Relaxed structures from a DFT study of COH adsorbed on Si-terminated Mo5Si3(110)

They can include metastable forms and reference structures, such as a clean host or a free molecule. Learned potentials proposed many of the starting structures, and made any amorphous part.

A slab (CHMo30OSi24), relaxed in rev-vdW-DF2 with the first 21 atoms held:
57
Lattice="10.0396 0 0 -0.743 10.012 0 0 0 22.5" pbc="T T F"
Si 9.141 0.834 6
Si 7.344 2.503 6
Si 5.547 4.172 6
Si 3.75 5.84 6
Si 1.953 7.509 6
Si 0.156 9.178 6
Mo 6.842 0.161 7.01
Mo 1.4 1.508 7.01
Mo 3.248 3.498 7.01
Mo 7.846 4.845 7.01
Mo -0.346 6.835 7.01
Mo 4.251 8.183 7.01
Si 4.121 0.834 7.129
Si 0.527 4.172 7.129
Si 6.973 7.509 7.129
Mo 8.93 2.409 8.058
Mo 5.758 2.597 8.058
Mo 5.335 5.746 8.058
Mo 2.164 5.935 8.058
Mo 1.741 9.083 8.058
Mo 8.61 9.272 8.058
Mo 5.007 0.013 9.407
Si 0.782 0.842 9.401
Si 7.47 0.834 9.385
Si 3.867 4.163 9.399
Si 7.218 4.172 9.384
Mo -0.358 4.994 9.407
Mo 7.853 6.692 9.429
Si 0.278 7.511 9.385
Si 3.626 7.507 9.384
Mo 6.092 8.327 9.429
Mo 3.234 1.658 9.456
Mo 1.414 3.348 9.458
Mo 8.947 2.416 10.742
Mo 5.74 2.591 10.743
Mo 5.333 5.745 10.721
Mo 2.159 5.915 10.743
Mo 1.746 9.101 10.743
Mo 8.611 9.275 10.726
Mo 6.844 0.148 11.74
Mo 7.843 4.858 11.74
Mo -0.36 6.837 11.74
Mo 4.264 8.182 11.739
Si 4.198 0.763 11.776
Si 0.449 4.244 11.777
Si 6.972 7.508 11.839
Mo 1.403 1.515 11.906
Mo 3.241 3.493 11.906
Si 9.113 0.832 12.775
Si 7.342 2.504 12.755
Si 5.57 4.176 12.773
Si 3.752 5.865 12.772
Si 1.953 7.508 12.755
Si 0.156 9.152 12.775
C 2.304 2.52 13.424
O 2.309 2.568 14.746
H 1.679 1.907 15.107

A slab (CHMo30OSi24), relaxed in rev-vdW-DF2 with the first 21 atoms held:
57
Lattice="10.0396 0 0 -0.743 10.012 0 0 0 22.5" pbc="T T F"
Si 9.141 0.834 6
Si 7.344 2.503 6
Si 5.547 4.172 6
Si 3.75 5.84 6
Si 1.953 7.509 6
Si 0.156 9.178 6
Mo 6.842 0.161 7.01
Mo 1.4 1.508 7.01
Mo 3.248 3.498 7.01
Mo 7.846 4.845 7.01
Mo -0.346 6.835 7.01
Mo 4.251 8.183 7.01
Si 4.121 0.834 7.129
Si 0.527 4.172 7.129
Si 6.973 7.509 7.129
Mo 8.93 2.409 8.058
Mo 5.758 2.597 8.058
Mo 5.335 5.746 8.058
Mo 2.164 5.935 8.058
Mo 1.741 9.083 8.058
Mo 8.61 9.272 8.058
Mo 5.008 0.019 9.409
Si 0.771 0.828 9.387
Si 7.472 0.839 9.384
Mo 3.238 1.65 9.43
Mo 1.401 3.349 9.431
Si 3.861 4.191 9.392
Si 7.214 4.168 9.387
Mo -0.358 4.982 9.431
Mo 7.851 6.689 9.43
Si 0.299 7.498 9.392
Si 3.625 7.508 9.391
Mo 6.094 8.333 9.409
Mo 5.727 2.572 10.737
Mo 8.586 9.239 10.737
Mo 8.939 2.419 10.751
Mo 5.364 5.761 10.756
Mo 2.159 5.929 10.782
Mo 1.754 9.113 10.755
Mo 6.806 0.122 11.736
Mo 1.411 1.521 11.743
Mo 3.212 3.414 11.731
Mo 7.857 4.857 11.743
Mo -0.428 6.792 11.732
Si 4.133 0.801 11.839
Si 0.527 4.172 11.834
Si 6.938 7.518 11.839
Mo 4.26 8.191 11.775
Si 9.125 0.822 12.764
Si 7.332 2.487 12.763
Si 5.535 4.146 12.758
Si 3.73 5.741 12.781
Si 1.85 7.481 12.781
Si 0.129 9.165 12.758
C 3.487 7.371 13.712
H 4.565 8.433 14.892
O 3.848 7.775 14.973
